Relaxed surfaces of Tl2TiF6 (P-3m1)

Miller indices refer to the conventional cell with roughly a = 5.9 Å, c = 4.8 Å. A slab's termination, or an adsorbate's site, needn't be the most stable one. Unless it was free, the lattice is the bulk crystal's, which may come from another functional.

A (10-10) slab (18 F, 3 Ti and 6 Tl atoms), relaxed in r2SCAN:
27
Lattice="4.7772 0 0 0 5.9226 0 0 0 28.3777" pbc="T T F"
F 0.97 2.961 7.496
Tl 1.533 0 7.579
F 3.647 1.573 8.312
F 3.647 4.35 8.312
Ti 4.692 2.961 8.995
F 1 1.609 9.786
F 1 4.314 9.786
F 3.706 2.961 10.617
Tl 3.375 0 10.835
Tl 1.483 2.961 12.418
F 1.029 0 12.615
F 3.715 1.342 13.423
F 3.715 4.581 13.423
Ti 0 0 14.189
F 1.063 1.342 14.954
F 1.063 4.581 14.954
F 3.748 0 15.763
Tl 3.295 2.961 15.96
Tl 1.402 0 17.543
F 1.071 2.961 17.761
F 3.777 1.609 18.591
F 3.777 4.314 18.591
Ti 0.085 2.961 19.383
F 1.13 1.573 20.066
F 1.13 4.35 20.066
Tl 3.244 0 20.798
F 3.808 2.961 20.882

A (0001) slab (18 F, 3 Ti and 6 Tl atoms), relaxed in r2SCAN:
27
Lattice="5.9226 0 0 -2.9613 5.1291 0 0 0 27.2249" pbc="T T F"
Tl 0 3.419 7.616
F 1.334 0.77 7.787
F 4.589 0.77 7.787
F 2.961 3.589 7.787
Ti 0 0 8.818
F 0 1.573 9.883
F -1.599 4.343 9.883
F 1.599 4.343 9.883
Tl 2.961 1.71 10.304
Tl 0 3.419 12.149
F 1.346 0.777 12.56
F 4.577 0.777 12.56
F 2.961 3.575 12.56
Ti 0 0 13.612
F 0 1.554 14.665
F -1.615 4.352 14.665
F 1.615 4.352 14.665
Tl 2.961 1.71 15.076
Tl 0 3.419 16.921
F 1.362 0.786 17.342
F 4.561 0.786 17.342
F 2.961 3.556 17.342
Ti 0 0 18.406
F 0 1.54 19.438
F -1.628 4.359 19.438
F 1.628 4.359 19.438
Tl 2.961 1.71 19.609

A (10-11) slab (18 F, 3 Ti and 6 Tl atoms), relaxed in r2SCAN:
27
Lattice="5.9226 0 0 2.9613 7.0093 0 0 0 24.2908" pbc="T T F"
F 4.549 6.324 7.398
F 7.296 6.324 7.398
F 2.961 1.366 8.415
Ti 5.923 6.532 8.584
Tl 5.923 1.707 8.74
Tl 2.961 4.484 8.822
F 5.923 4.648 8.94
F 4.572 6.638 9.962
F 7.273 6.638 9.962
F 1.613 2.584 10.854
F 4.31 2.584 10.854
F 2.961 4.609 11.803
Tl 5.923 5.066 11.948
Ti 2.961 2.759 12.145
Tl 5.923 0.451 12.343
F 2.961 0.909 12.488
F 1.613 2.933 13.437
F 4.31 2.933 13.437
F 4.312 5.888 14.329
F 7.534 5.888 14.329
F 5.923 0.869 15.351
Tl 2.961 1.033 15.469
Tl 5.923 3.81 15.551
Ti 2.961 5.994 15.707
F 2.961 4.151 15.876
F 4.335 6.202 16.893
F 7.51 6.202 16.893

A (10-12) slab (30 F, 5 Ti and 10 Tl atoms), relaxed in r2SCAN:
45
Lattice="5.9226 0 0 0 11.3161 0 0 0 25.925" pbc="T T F"
F 1.585 8.934 7.438
F 4.338 8.934 7.438
Tl 0 6.689 8.191
F 2.961 6.883 8.43
Ti 2.961 8.745 8.633
F 2.961 10.571 9.029
Tl 0 10.731 9.321
F 1.339 4.263 9.501
F 4.584 4.263 9.501
F 1.595 8.453 9.974
F 4.328 8.453 9.974
Tl 2.961 1.972 10.352
F 0 2.152 10.421
Ti 0 4.013 10.753
F 0 5.871 11.073
Tl 2.961 6.208 11.316
F 1.613 10.944 11.681
F 4.31 10.944 11.681
F 1.344 3.716 12.051
F 4.579 3.716 12.051
Tl 0 8.488 12.354
F 2.961 8.836 12.715
Ti 2.961 10.7 12.963
F 2.961 1.247 13.21
Tl 0 1.596 13.571
F 1.344 6.368 13.874
F 4.579 6.368 13.874
F 1.613 10.456 14.244
F 4.31 10.456 14.244
Tl 2.961 3.876 14.609
F 0 4.213 14.852
Ti 0 6.071 15.172
F 0 7.932 15.504
Tl 2.961 8.112 15.573
F 1.595 1.631 15.951
F 4.328 1.631 15.951
F 1.339 5.821 16.424
F 4.584 5.821 16.424
Tl 0 10.668 16.604
F 2.961 10.829 16.896
Ti 2.961 1.338 17.292
F 2.961 3.201 17.495
Tl 0 3.395 17.734
F 1.585 1.15 18.487
F 4.338 1.15 18.487

A (20-21) slab (30 F, 5 Ti and 10 Tl atoms), relaxed in r2SCAN with the first 17 atoms held:
45
Lattice="5.9226 0 0 2.9613 10.8441 0 0 0 26.103" pbc="T T F"
Tl 5.923 3.875 11.596
F 2.961 4.33 11.664
F 4.307 9.642 11.869
F 7.538 9.642 11.869
F 4.307 6.552 11.974
F 7.538 6.552 11.974
F 5.923 1.019 12.18
Tl 2.961 1.474 12.248
Ti 2.961 10.201 13.051
Tl 5.923 8.084 13.855
F 2.961 8.539 13.923
F 1.346 3.007 14.129
F 4.577 3.007 14.129
F 4.307 10.761 14.234
F 7.538 10.761 14.234
F 5.923 5.228 14.439
Tl 2.961 5.683 14.507
F 1.587 1.124 7.43
F 4.336 1.124 7.43
F 2.961 3.381 7.744
Tl 5.923 3.77 7.938
Ti 2.961 1.71 8.491
F 2.961 0.044 9.44
Tl 2.961 10.702 9.384
F 1.58 5.411 9.637
F 4.343 5.411 9.637
F 1.597 2.26 9.748
F 4.326 2.26 9.748
F 2.961 7.656 9.943
Tl 5.923 8.097 10.162
Ti 2.961 5.98 10.753
Ti 5.923 3.578 15.35
Tl 2.961 1.461 15.941
F 5.923 1.903 16.16
F 4.558 7.298 16.355
F 7.287 7.298 16.355
F 1.382 4.147 16.466
F 4.541 4.147 16.466
F 5.923 9.514 16.663
Tl 2.961 9.7 16.719
Ti 5.923 7.848 17.612
Tl 2.961 5.788 18.165
F 5.923 6.177 18.359
F 4.548 8.435 18.673
F 7.297 8.435 18.673

A (21-30) slab (36 F, 6 Ti and 12 Tl atoms), relaxed in r2SCAN:
54
Lattice="4.7772 0 0 0 15.6698 0 0 0 27.3305" pbc="T T F"
F 1.088 11.908 7.585
F 3.712 10.306 7.841
Tl 1.6 14.481 8.39
F 3.728 12.871 8.8
Ti 0.006 11.315 8.905
F 0.988 1.616 9.289
F 1.043 9.786 9.324
Tl 3.163 8.23 9.439
F 3.651 0.058 9.664
Tl 1.574 4.254 10.178
F 1.033 12.314 10.209
F 3.724 10.752 10.448
F 3.687 2.681 10.511
Ti 4.72 1.132 10.724
F 1.026 7.222 11.002
F 1.027 15.289 11.058
F 3.706 5.667 11.286
Tl 3.39 13.383 11.569
F 1.055 2.18 11.873
Tl 1.386 10.211 12.133
F 3.691 8.212 12.18
F 3.756 0.661 12.29
Ti 4.755 6.69 12.454
F 1.044 5.155 12.716
Tl 3.35 3.314 13.433
F 1.057 12.867 13.398
F 1.019 7.688 13.659
F 3.759 11.339 13.672
Tl 1.427 0.044 13.898
F 3.72 6.161 13.933
F 3.733 13.873 14.614
Ti 0.022 12.338 14.876
F 1.022 2.696 15.041
Tl 3.391 8.816 15.198
F 1.086 10.816 15.15
F 3.722 1.177 15.457
Tl 1.388 5.644 15.761
F 1.071 13.361 16.045
F 3.75 3.739 16.273
F 3.751 11.806 16.328
Ti 0.058 2.226 16.606
F 1.09 0.677 16.82
F 1.054 8.276 16.882
F 3.744 6.713 17.121
Tl 3.203 14.774 17.153
F 1.127 3.299 17.666
Tl 1.614 10.798 17.892
F 3.79 1.742 18.041
F 3.735 9.242 18.006
Ti 4.771 7.712 18.426
F 1.05 6.157 18.53
Tl 3.177 4.547 18.941
F 1.065 8.721 19.489
F 3.689 7.119 19.745

A (02-21) slab (30 F, 5 Ti and 10 Tl atoms), relaxed in r2SCAN:
45
Lattice="5.9226 0 0 -2.9613 10.8441 0 0 0 28.156" pbc="T T F"
F 0 3.937 7.708
Tl 2.961 3.633 7.816
F -1.415 5.48 9.307
F 1.415 5.48 9.307
Ti 0 4.27 9.536
F 1.33 2.936 9.738
F 4.593 2.936 9.738
Tl 2.961 7.775 9.817
F 0 8.215 9.946
F 0 4.473 11.394
F -1.384 9.717 11.633
F 1.384 9.717 11.633
Tl 0 1.266 11.848
Ti 0 8.49 11.762
Tl 2.961 4.609 11.906
F -1.357 7.15 11.96
F 1.357 7.15 11.96
F 2.961 1.669 12.223
F 0 8.593 13.662
F 1.609 3.089 13.934
F 4.313 3.089 13.934
Tl 2.961 8.818 14.024
Ti 2.961 1.783 14.078
Tl 0 5.592 14.132
F 1.609 0.477 14.222
F 4.313 0.477 14.222
F 2.961 5.817 14.494
F 2.961 1.897 15.933
F -1.605 7.26 16.196
F 1.605 7.26 16.196
Tl 0 9.802 16.25
Tl 0 2.3 16.308
Ti 2.961 5.921 16.394
F 1.578 4.693 16.523
F 4.345 4.693 16.523
F 2.961 9.938 16.762
F 2.961 6.195 18.21
Tl 0 6.635 18.339
F 1.33 0.63 18.418
F 4.593 0.63 18.418
Ti 2.961 10.14 18.62
F -1.546 8.93 18.849
F 1.546 8.93 18.849
Tl 0 10.777 20.34
F 2.961 10.473 20.448

A (03-32) slab (48 F, 8 Ti and 16 Tl atoms), relaxed in r2SCAN:
72
Lattice="5.9226 0 0 0 17.6246 0 0 0 28.9414" pbc="T T F"
F 0 3.809 7.745
Tl 2.961 3.485 7.818
F 2.961 14.606 9.083
Tl 0 14.313 9.158
F 1.415 5.142 9.524
F 4.508 5.142 9.524
F 1.328 2.564 9.636
F 4.594 2.564 9.636
Ti 0 3.916 9.599
Tl 2.961 7.358 10.316
F 0 7.781 10.497
Ti 2.961 14.704 10.937
F 1.549 15.927 10.876
F 4.374 15.927 10.876
F 1.632 13.349 10.969
F 4.29 13.349 10.969
Tl 0 0.705 11.548
F 0 3.879 11.47
F 2.961 0.978 11.949
Tl 2.961 3.958 12.014
Ti 0 7.831 12.333
F 1.356 6.477 12.366
F 4.567 6.477 12.366
F 1.384 9.065 12.357
F 4.539 9.065 12.357
Tl 2.961 11.443 12.839
F 2.961 14.659 12.813
F 0 11.774 13.283
Tl 0 14.81 13.277
Ti 2.961 0.873 13.808
F 1.611 2.196 13.808
F 4.311 2.196 13.808
F 1.603 17.194 13.786
F 4.32 17.194 13.786
F 0 7.702 14.232
Tl 0 4.659 14.333
Tl 2.961 7.894 14.609
F 2.961 4.851 14.709
F 1.35 10.357 15.133
F 4.573 10.357 15.133
Ti 0 11.68 15.133
F 1.358 12.984 15.155
F 4.564 12.984 15.155
F 2.961 0.779 15.659
Tl 2.961 15.368 15.664
Tl 0 1.11 16.103
F 0 15.519 16.129
F 1.578 3.488 16.584
F 4.345 3.488 16.584
Ti 2.961 4.722 16.608
F 1.605 6.076 16.575
F 4.317 6.076 16.575
Tl 0 8.595 16.928
F 0 11.575 16.993
Tl 2.961 11.848 17.393
F 2.961 8.674 17.472
Ti 0 15.474 18.004
F 1.329 16.829 17.972
F 4.594 16.829 17.972
F 1.413 14.251 18.065
F 4.51 14.251 18.065
F 2.961 4.772 18.444
Tl 0 5.195 18.626
Ti 2.961 8.637 19.342
F 1.633 9.99 19.306
F 4.29 9.99 19.306
F 1.546 7.411 19.417
F 4.376 7.411 19.417
Tl 2.961 15.864 19.783
F 0 15.572 19.858
Tl 0 9.069 21.124
F 2.961 8.745 21.196

A (11-22) slab (36 F, 6 Ti and 12 Tl atoms), relaxed in r2SCAN with the first 22 atoms held:
54
Lattice="7.6091 0 0 0 10.2583 0 0 0 27.324" pbc="T T F"
Tl 0.456 6.839 11.576
F 4.354 3.575 11.692
F 0.728 1.554 11.913
Tl 4.626 8.549 12.029
F 3.306 5.906 12.537
Ti 1.389 0 12.732
F 3.097 0.777 12.706
F 7.289 9.481 12.759
F 7.08 4.352 12.928
Tl 5.76 1.71 13.436
F 2.049 8.704 13.551
F 6.032 6.683 13.773
Tl 2.321 3.419 13.888
F 1.001 0.777 14.396
F 4.985 4.352 14.618
Ti 6.693 5.129 14.592
F 0.792 5.906 14.565
F 4.775 9.481 14.787
Tl 3.455 6.839 15.295
F 7.353 3.575 15.411
F 3.727 1.554 15.632
Tl 0.016 8.549 15.748
F 6.325 9.386 7.402
Tl 4.862 7.12 8.193
F 5.368 1.505 8.289
Ti 6.117 10.234 8.996
F 0.166 0.751 9.07
F 4.313 9.484 9.088
F 3.979 4.335 9.214
Tl 2.901 1.436 9.712
F 6.585 8.613 9.878
F 2.954 6.644 10.036
Tl 6.866 3.228 10.274
F 5.665 0.75 10.719
F 5.35 5.917 10.751
F 1.928 4.342 10.921
Ti 3.64 5.098 10.859
F 1.782 9.485 11.094
F 6.3 5.903 16.23
F 6.154 0.787 16.403
Ti 4.441 0.032 16.465
F 2.417 4.379 16.605
F 2.731 9.47 16.573
Tl 1.215 1.901 17.05
F 5.127 8.743 17.288
F 1.496 6.775 17.446
Tl 5.18 3.693 17.612
F 4.102 0.794 18.11
F 3.769 5.903 18.236
F 0.306 4.378 18.254
Ti 1.965 5.154 18.328
F 2.713 3.625 19.035
Tl 3.219 8.267 19.131
F 1.756 6.001 19.922

A (11-23) slab (48 F, 8 Ti and 16 Tl atoms), relaxed in r2SCAN with the first 34 atoms held:
72
Lattice="10.2583 0 0 5.1291 10.0869 0 0 0 27.6457" pbc="T T F"
F 5.906 0.233 11.43
Tl 6.839 5.228 11.625
F 5.906 10.083 11.557
Ti 5.129 1.917 11.719
Tl 8.549 8.692 11.814
F 9.481 3.838 11.881
F 4.352 3.601 12.008
F 13.833 8.897 12.195
F 6.683 2.415 12.646
F 5.906 7.712 12.832
Tl 1.71 2.62 13.027
F 11.035 7.475 12.96
Ti 5.129 9.396 13.122
Tl 3.419 6.084 13.216
F 4.352 1.23 13.283
F 9.481 0.993 13.411
F 8.704 6.289 13.597
F 6.683 9.894 14.048
F 11.035 5.104 14.235
Tl 6.839 0.012 14.43
F 5.906 4.867 14.362
Ti 10.258 6.788 14.524
Tl 8.549 3.476 14.618
F 14.61 8.708 14.686
F 9.481 8.471 14.813
F 3.575 3.681 15
F 11.813 7.286 15.451
F 5.906 2.496 15.637
F 11.035 2.258 15.765
Tl 6.839 7.491 15.832
Ti 5.129 4.179 15.927
Tl 3.419 0.868 16.021
F 9.481 6.1 16.088
F 4.352 5.863 16.216
F 5.919 7.754 7.388
Tl 8.21 6.214 7.899
F 3.553 6.634 8.11
F 5.847 5.462 8.664
F 11.029 5.23 8.768
Ti 5.096 7.234 8.922
Tl 3.547 3.988 9.196
F 14.571 8.85 9.321
F 8.727 4.047 9.372
F 6.721 7.54 9.865
F 11.036 2.883 10.034
F 5.886 2.595 10.16
Ti 10.278 4.547 10.309
Tl 12.108 7.795 10.307
Tl 8.735 1.289 10.495
F 4.331 6.459 10.538
F 9.447 6.238 10.57
F 3.601 1.404 10.797
F 11.822 5.093 11.249
F 8.695 1.003 16.397
F 6.657 4.692 16.849
F 11.056 9.724 17.108
F 5.94 9.945 17.075
Tl 11.782 4.807 17.15
Ti 10.239 1.549 17.336
Tl 13.538 8.388 17.338
F 4.372 3.502 17.486
F 9.48 3.213 17.612
F 8.666 8.644 17.781
F 1.531 2.049 18.274
F 11.075 7.333 18.325
Tl 6.711 2.108 18.449
Ti 10.292 8.949 18.724
F 9.488 0.866 18.877
F 4.411 0.635 18.982
F 11.834 9.55 19.536
Tl 7.178 9.969 19.747
F 9.469 8.429 20.258

A (01-11) slab (18 F, 3 Ti and 6 Tl atoms), relaxed in r2SCAN:
27
Lattice="5.9226 0 0 -2.9613 7.0093 0 0 0 26.1958" pbc="T T F"
F 0 3.594 7.73
Tl 2.961 3.312 7.751
F 1.329 1.991 9.332
F 4.593 1.991 9.332
Ti 0 3.325 9.566
F -1.411 4.535 9.753
F 1.411 4.535 9.753
Tl 2.961 6.81 10.844
F 0 6.959 11.295
F 0 2.899 11.398
Tl 2.961 2.968 11.887
F -1.356 5.226 12.837
F 1.356 5.226 12.837
Ti 0 6.512 13.098
F 1.605 0.789 13.359
F 4.317 0.789 13.359
Tl 0 3.046 14.309
F 2.961 3.116 14.798
F 0 6.064 14.901
Tl 2.961 6.214 15.352
F 1.55 1.48 16.443
F 4.372 1.48 16.443
Ti 2.961 2.689 16.63
F -1.632 4.024 16.864
F 1.632 4.024 16.864
Tl 0 2.702 18.445
F 2.961 2.42 18.465
